Relaxed crystal structures

K3AsO3 (P213), relaxed in r2SCAN+rVV10:
{"group": "P2_13", "cell": {"a": 8.077}, "sites": [["As", "4a", 0.2589, 0.2589, 0.2589], ["K", "4a", 0.0324, 0.0324, 0.0324], ["K", "4a", 0.5373, 0.5373, 0.5373], ["K", "4a", 0.7811, 0.7811, 0.7811], ["O", "12b", 0.0454, 0.2559, 0.3058]]}

Sr10(AsO4)6(O2) (P-6), relaxed in r2SCAN+rVV10:
{"group": "P-6", "cell": {"a": 10.038, "c": 7.346}, "sites": [["Sr", "2h", "1/3", "2/3", 0.2458], ["Sr", "2i", "2/3", "1/3", 0.2481], ["Sr", "3j", 0.2303, -0.0049, 0], ["Sr", "3k", -0.2596, 0.0124, 0.5], ["As", "3j", 0.4105, 0.3778, 0], ["As", "3k", -0.3931, -0.361, 0.5], ["O", "3j", 0.3293, 0.4898, 0], ["O", "3k", -0.3236, -0.4834, 0.5], ["O", "3j", 0.6049, 0.4791, 0], ["O", "3k", -0.5885, -0.4607, 0.5], ["O", "6l", 0.359, 0.2645, 0.1867], ["O", "6l", -0.3339, -0.2419, 0.3188], ["O", "2g", 0, 0, 0.1036]]}

Ca10(AsO4)6(O2) (P1), relaxed in r2SCAN+rVV10:
{"group": "P1", "cell": {"a": 9.69, "b": 9.687, "c": 6.95, "alpha": 89.56, "beta": 88.89, "gamma": 120.89}, "sites": [["Ca", "1a", 0.3333, 0.6667, 0.245], ["Ca", "1a", 0.3488, 0.6216, 0.7636], ["Ca", "1a", 0.6547, 0.2965, 0.2544], ["Ca", "1a", 0.6563, 0.3336, 0.7515], ["Ca", "1a", 0.2211, -0.0261, -0.0032], ["Ca", "1a", 0.0027, 0.2226, 0.018], ["Ca", "1a", -0.2227, -0.2301, -0.0071], ["Ca", "1a", -0.2646, -0.0065, 0.5094], ["Ca", "1a", -0.0111, -0.297, 0.4633], ["Ca", "1a", 0.2553, 0.224, 0.5252], ["As", "1a", 0.4071, 0.3615, 0.0315], ["As", "1a", -0.3833, 0.0049, -0.0028], ["As", "1a", -0.0191, -0.4181, -0.0243], ["As", "1a", -0.3913, -0.3831, 0.4854], ["As", "1a", 0.3567, -0.0458, 0.5022], ["As", "1a", 0.011, 0.3557, 0.5177], ["O", "1a", 0.3036, 0.4579, 0.0449], ["O", "1a", -0.4867, -0.1975, 0.0037], ["O", "1a", 0.1823, -0.3318, -0.0409], ["O", "1a", 0.6101, 0.4745, 0.0432], ["O", "1a", -0.4877, 0.0966, -0.052], ["O", "1a", -0.1217, -0.616, 0.039], ["O", "1a", 0.3462, 0.2179, 0.2045], ["O", "1a", -0.3051, 0.0741, 0.2152], ["O", "1a", -0.0529, -0.3102, 0.1387], ["O", "1a", 0.3777, 0.2771, -0.1875], ["O", "1a", -0.2317, 0.0606, -0.1641], ["O", "1a", -0.1005, -0.4051, -0.2312], ["O", "1a", -0.3106, -0.5011, 0.4743], ["O", "1a", 0.4845, 0.1537, 0.508], ["O", "1a", -0.1881, 0.2844, 0.5336], ["O", "1a", -0.5946, -0.4886, 0.4605], ["O", "1a", 0.4487, -0.1496, 0.5595], ["O", "1a", 0.1019, 0.5454, 0.4259], ["O", "1a", -0.3644, -0.2937, 0.7001], ["O", "1a", -0.2984, -0.2286, 0.3259], ["O", "1a", 0.1959, -0.0797, 0.6398], ["O", "1a", 0.2761, -0.121, 0.2869], ["O", "1a", 0.1082, 0.3644, 0.7202], ["O", "1a", 0.0299, 0.2204, 0.3825], ["O", "1a", -0.0003, -0.0007, 0.0937], ["O", "1a", 0.0179, -0.0042, -0.1214]]}

Ba9(AsO5)(AsO4)5 (P1), relaxed in r2SCAN+rVV10:
{"group": "P1", "cell": {"a": 9.948, "b": 9.949, "c": 7.806, "alpha": 102.58, "beta": 65.52, "gamma": 119.27}, "sites": [["Ba", "1a", 0, 0, 0], ["Ba", "1a", 0.3485, 0.6744, -0.0022], ["Ba", "1a", 0.6755, 0.3464, -0.0008], ["Ba", "1a", 0.4691, 0.3434, -0.3774], ["Ba", "1a", 0.8006, 0.009, -0.3776], ["Ba", "1a", 0.1383, 0.6753, -0.3791], ["Ba", "1a", -0.4445, -0.3214, 0.374], ["Ba", "1a", -0.7853, 0.0025, 0.385], ["Ba", "1a", -0.1251, -0.6569, 0.3868], ["As", "1a", 0.2478, 0.3323, 0.2564], ["As", "1a", 0.6029, 0.0113, 0.2228], ["As", "1a", 0.9378, 0.6749, 0.2198], ["As", "1a", -0.238, -0.3149, -0.2296], ["As", "1a", -0.5851, 0.0074, -0.218], ["As", "1a", -0.9185, -0.6579, -0.2153], ["O", "1a", 0.3022, 0.3032, 0.0103], ["O", "1a", 0.4618, 0.4481, -0.0375], ["O", "1a", 0.684, 0.015, -0.014], ["O", "1a", 0.0156, 0.673, -0.0173], ["O", "1a", -0.2963, -0.2921, 0.0069], ["O", "1a", -0.6625, 0.0061, 0.019], ["O", "1a", 0.0052, -0.655, 0.0218], ["O", "1a", -0.09, -0.1645, 0.3009], ["O", "1a", 0.2312, 0.497, 0.3132], ["O", "1a", 0.5727, 0.1705, 0.3072], ["O", "1a", 0.0668, 0.1742, 0.3243], ["O", "1a", 0.4202, 0.8502, 0.2989], ["O", "1a", 0.7509, 0.5181, 0.3001], ["O", "1a", -0.265, 0.0105, 0.3066], ["O", "1a", 0.0706, 0.673, 0.3012], ["O", "1a", 0.3935, 0.3351, 0.3139], ["O", "1a", 0.1095, 0.1817, -0.2978], ["O", "1a", -0.21, -0.4757, -0.3072], ["O", "1a", -0.5544, -0.1517, -0.3035], ["O", "1a", -0.0524, -0.1594, -0.317], ["O", "1a", -0.4026, -0.8316, -0.296], ["O", "1a", -0.7319, -0.5014, -0.2983], ["O", "1a", 0.2809, 0.0069, -0.2994], ["O", "1a", -0.0507, -0.6563, -0.2984], ["O", "1a", -0.3719, -0.3137, -0.3102]]}

K12(AsO5)(AsO4)3 (P1), relaxed in r2SCAN+rVV10:
{"group": "P1", "cell": {"a": 12.065, "b": 7.715, "c": 6.142, "alpha": 90.56, "beta": 89.29, "gamma": 85.71}, "sites": [["As", "1a", 0.137, 0.25, 0.298], ["As", "1a", 0.3703, 0.6812, 0.7822], ["As", "1a", 0.8701, 0.6853, 0.7008], ["As", "1a", 0.6231, 0.2473, 0.2005], ["K", "1a", 0.4167, 0.1484, 0.8677], ["K", "1a", 0.083, 0.7792, 0.3881], ["K", "1a", 0.5792, 0.7848, 0.1006], ["K", "1a", 0.9035, 0.1451, 0.6236], ["K", "1a", 0.1475, -0.0426, 0.8797], ["K", "1a", 0.1195, 0.4528, 0.8083], ["K", "1a", 0.348, 0.9599, 0.3739], ["K", "1a", 0.3694, 0.4694, 0.2971], ["K", "1a", 0.8437, 0.9708, 0.1068], ["K", "1a", 0.8601, 0.4727, 0.1964], ["K", "1a", 0.6501, -0.039, 0.605], ["K", "1a", 0.6378, 0.4587, 0.6914], ["O", "1a", 0.2406, 0.2044, 0.1177], ["O", "1a", 0.2591, 0.7195, 0.618], ["O", "1a", 0.757, 0.728, 0.8659], ["O", "1a", 0.7334, 0.2047, 0.3649], ["O", "1a", 0.1623, 0.157, 0.5401], ["O", "1a", 0.3375, 0.7559, 0.0386], ["O", "1a", 0.8492, 0.7901, 0.4599], ["O", "1a", 0.6526, 0.1656, 0.9459], ["O", "1a", 0.0237, 0.1269, 0.2157], ["O", "1a", 0.0959, 0.4599, 0.3003], ["O", "1a", 0.4762, 0.7978, 0.6907], ["O", "1a", 0.4085, 0.4668, 0.7743], ["O", "1a", 0.9829, 0.7663, 0.8176], ["O", "1a", 0.8892, 0.4696, 0.6615], ["O", "1a", 0.5135, 0.1412, 0.2961], ["O", "1a", 0.5932, 0.4646, 0.2017], ["O", "1a", -0.013, 0.2024, 0.0044]]}

Ca9Zn(AsO4)6(O2) (P1), relaxed in r2SCAN+rVV10:
{"group": "P1", "cell": {"a": 9.538, "b": 9.436, "c": 6.991, "alpha": 87.22, "beta": 90.85, "gamma": 118.66}, "sites": [["Ca", "1a", 0.3333, 0.6667, 0.245], ["Ca", "1a", 0.3872, 0.6712, 0.7627], ["Ca", "1a", 0.7495, 0.3702, 0.2622], ["Ca", "1a", 0.7082, 0.3625, 0.755], ["Zn", "1a", 0.3161, 0.0355, 0.0377], ["Ca", "1a", 0.0607, 0.2382, 0.0287], ["Ca", "1a", -0.176, -0.2014, 0.0192], ["Ca", "1a", -0.2338, 0.0263, 0.545], ["Ca", "1a", 0.0283, -0.2185, 0.4592], ["Ca", "1a", 0.3198, 0.2802, 0.5011], ["As", "1a", 0.4565, 0.4021, 0.0107], ["As", "1a", -0.3416, 0.0265, 0.0314], ["As", "1a", 0.0211, -0.3808, -0.0318], ["As", "1a", -0.3419, -0.3408, 0.5145], ["As", "1a", 0.4065, 0.0093, 0.4873], ["As", "1a", 0.0725, 0.4081, 0.5312], ["O", "1a", 0.3462, 0.4966, 0.0179], ["O", "1a", -0.445, -0.1757, 0.0555], ["O", "1a", 0.2212, -0.2884, -0.0392], ["O", "1a", 0.6522, 0.5081, 0.0628], ["O", "1a", -0.4517, 0.1157, -0.0516], ["O", "1a", -0.0707, -0.5872, -0.0312], ["O", "1a", 0.3696, 0.2451, 0.173], ["O", "1a", -0.2535, 0.117, 0.2346], ["O", "1a", -0.0366, -0.3502, 0.1842], ["O", "1a", 0.4529, 0.3391, -0.2112], ["O", "1a", -0.1901, 0.066, -0.1241], ["O", "1a", -0.0633, -0.3202, -0.2068], ["O", "1a", -0.2645, -0.4664, 0.4997], ["O", "1a", 0.543, 0.2065, 0.4797], ["O", "1a", -0.1285, 0.3193, 0.5396], ["O", "1a", -0.5377, -0.432, 0.4541], ["O", "1a", 0.4954, -0.0944, 0.5828], ["O", "1a", 0.1627, 0.6126, 0.5375], ["O", "1a", -0.3377, -0.2633, 0.7285], ["O", "1a", -0.2164, -0.1765, 0.3776], ["O", "1a", 0.2454, -0.0016, 0.5985], ["O", "1a", 0.331, -0.0821, 0.2767], ["O", "1a", 0.1448, 0.3289, 0.7012], ["O", "1a", 0.1336, 0.3697, 0.3233], ["O", "1a", 0.0364, 0.0012, 0.1777], ["O", "1a", 0.1038, 0.0057, -0.0166]]}

Li18(AsO5)(AsO4)5 (P1), relaxed in r2SCAN+rVV10:
{"group": "P1", "cell": {"a": 8.268, "b": 7.397, "c": 9.583, "alpha": 86.6, "beta": 81.81, "gamma": 118.89}, "sites": [["As", "1a", -0.276, 0.276, 0.276], ["As", "1a", -0.5943, 0.655, 0.5971], ["As", "1a", 0.0596, -0.062, -0.0573], ["As", "1a", 0.1059, -0.1196, 0.3823], ["As", "1a", -0.2058, 0.2235, 0.7225], ["As", "1a", 0.4451, -0.4449, 0.0562], ["Li", "1a", 0.0585, 0.1928, 0.1903], ["Li", "1a", -0.2861, 0.5261, 0.5293], ["Li", "1a", 0.3989, -0.1312, -0.1421], ["Li", "1a", -0.269, 0.03, 0.025], ["Li", "1a", -0.61, 0.3654, 0.3661], ["Li", "1a", 0.0598, -0.3024, -0.3103], ["Li", "1a", -0.2053, -0.0061, 0.464], ["Li", "1a", -0.5332, 0.2966, 0.8082], ["Li", "1a", 0.1147, -0.3574, 0.1344], ["Li", "1a", -0.5498, -0.1783, 0.2933], ["Li", "1a", -0.8891, 0.1176, 0.6281], ["Li", "1a", -0.2199, -0.523, -0.0318], ["Li", "1a", 0.0615, 0.4539, 0.4394], ["Li", "1a", -0.2737, 0.7814, 0.7767], ["Li", "1a", 0.3911, 0.117, 0.1103], ["Li", "1a", -0.2228, -0.2805, 0.2189], ["Li", "1a", -0.55, 0.0879, 0.5519], ["Li", "1a", 0.1049, -0.6093, -0.097], ["O", "1a", -0.0405, 0.3726, 0.261], ["O", "1a", -0.3662, 0.7312, 0.5919], ["O", "1a", 0.2936, 0.0344, -0.066], ["O", "1a", -0.3359, 0.2255, 0.1146], ["O", "1a", -0.6579, 0.3003, 0.6659], ["O", "1a", -0.0057, -0.1158, -0.2164], ["O", "1a", -0.0531, -0.0682, 0.3218], ["O", "1a", -0.3607, 0.276, 0.6602], ["O", "1a", 0.2873, -0.3923, -0.0049], ["O", "1a", -0.4173, -0.2464, 0.1397], ["O", "1a", -0.7573, 0.0797, 0.4626], ["O", "1a", -0.0785, -0.5796, -0.188], ["O", "1a", -0.0014, 0.1113, 0.0048], ["O", "1a", -0.3412, 0.4442, 0.3407], ["O", "1a", 0.3352, -0.186, -0.3329], ["O", "1a", -0.0672, 0.2004, 0.5848], ["O", "1a", -0.4197, 0.5258, 0.9189], ["O", "1a", 0.2442, -0.1452, 0.2459], ["O", "1a", -0.01, -0.3409, 0.503], ["O", "1a", -0.3286, -0.0029, 0.8384], ["O", "1a", 0.3283, -0.6683, 0.1744], ["O", "1a", -0.725, 0.435, 0.7282], ["O", "1a", -0.0563, -0.2913, 0.0555], ["O", "1a", -0.388, 0.0477, 0.3891], ["O", "1a", -0.6625, -0.4175, 0.4433]]}

K12(AsO5)(AsO4)3 (P1), relaxed in r2SCAN+rVV10:
{"group": "P1", "cell": {"a": 11.77, "b": 7.919, "c": 6.136, "alpha": 88.16, "beta": 90.46, "gamma": 87.79}, "sites": [["As", "1a", 0.132, 0.245, 0.298], ["As", "1a", 0.3826, 0.7113, 0.7575], ["As", "1a", 0.8612, 0.7157, 0.7282], ["As", "1a", 0.6156, 0.2484, 0.2897], ["K", "1a", 0.4098, 0.1863, 0.8516], ["K", "1a", 0.0708, 0.8125, 0.42], ["K", "1a", 0.6031, 0.7627, 0.2117], ["K", "1a", 0.9246, 0.1996, 0.6622], ["K", "1a", 0.1571, -0.0499, 0.9019], ["K", "1a", 0.1539, 0.4647, 0.7897], ["K", "1a", 0.3659, 0.9879, 0.3482], ["K", "1a", 0.3642, 0.5097, 0.2806], ["K", "1a", 0.8338, 0.9848, 0.158], ["K", "1a", 0.8645, 0.4912, 0.2206], ["K", "1a", 0.6408, -0.0272, 0.6983], ["K", "1a", 0.6264, 0.4738, 0.7387], ["O", "1a", 0.2374, 0.2224, 0.1184], ["O", "1a", 0.2605, 0.7549, 0.6132], ["O", "1a", 0.7574, 0.7248, 0.9179], ["O", "1a", 0.739, 0.2182, 0.4353], ["O", "1a", 0.1632, 0.1579, 0.5461], ["O", "1a", 0.3861, 0.8376, -0.0233], ["O", "1a", 0.805, 0.7661, 0.4767], ["O", "1a", 0.6116, 0.1046, 1.0891], ["O", "1a", 0.0096, 0.1743, 0.2002], ["O", "1a", 0.1181, 0.4627, 0.3614], ["O", "1a", 0.4922, 0.751, 0.5872], ["O", "1a", 0.3876, 0.5059, 0.837], ["O", "1a", 0.9555, 0.8664, 0.7881], ["O", "1a", 0.9212, 0.5191, 0.7267], ["O", "1a", 0.5064, 0.2191, 0.4656], ["O", "1a", 0.6071, 0.4456, 0.1809], ["O", "1a", 0.0931, 0.5671, 0.1612]]}

K12(AsO5)(AsO4)3 (P1), relaxed in r2SCAN+rVV10:
{"group": "P1", "cell": {"a": 12.074, "b": 7.875, "c": 6.034, "alpha": 89.96, "beta": 81.89, "gamma": 89.33}, "sites": [["As", "1a", 0.1054, 0.25, 0.2277], ["As", "1a", 0.3944, 0.6531, 0.753], ["As", "1a", 0.8941, 0.7366, 0.7403], ["As", "1a", 0.6219, 0.1485, 0.2328], ["K", "1a", 0.8605, 0.2549, 0.817], ["K", "1a", 0.6423, 0.6341, 0.1643], ["K", "1a", 0.1436, 0.7521, 0.1497], ["K", "1a", 0.3645, 0.1327, 0.7984], ["K", "1a", 0.1048, -0.0264, 0.6752], ["K", "1a", 0.1343, 0.4658, 0.7002], ["K", "1a", 0.408, 0.9164, 0.2993], ["K", "1a", 0.388, 0.4089, 0.2704], ["K", "1a", 0.8859, 0.9772, 0.2617], ["K", "1a", 0.89, 0.4913, 0.2959], ["K", "1a", 0.6262, -0.091, 0.7203], ["K", "1a", 0.6046, 0.4098, 0.6957], ["O", "1a", 0.0107, 0.2335, 0.4578], ["O", "1a", 0.4598, 0.6889, 0.98], ["O", "1a", 0.9933, 0.7112, 0.512], ["O", "1a", 0.5489, 0.1826, 0.0153], ["O", "1a", 0.0499, 0.1907, 0.0003], ["O", "1a", 0.4925, 0.675, 0.5229], ["O", "1a", 0.9577, 0.7045, 0.971], ["O", "1a", 0.532, 0.1656, 0.4739], ["O", "1a", 0.2102, 0.0894, 0.2492], ["O", "1a", 0.1667, 0.4378, 0.2039], ["O", "1a", 0.2869, 0.794, 0.7457], ["O", "1a", 0.3488, 0.4519, 0.7551], ["O", "1a", 0.8452, 0.9379, 0.7335], ["O", "1a", 0.7895, 0.5934, 0.7323], ["O", "1a", 0.6755, -0.0509, 0.2195], ["O", "1a", 0.7245, 0.2964, 0.2306], ["O", "1a", 0.26, 0.1537, 0.4458]]}
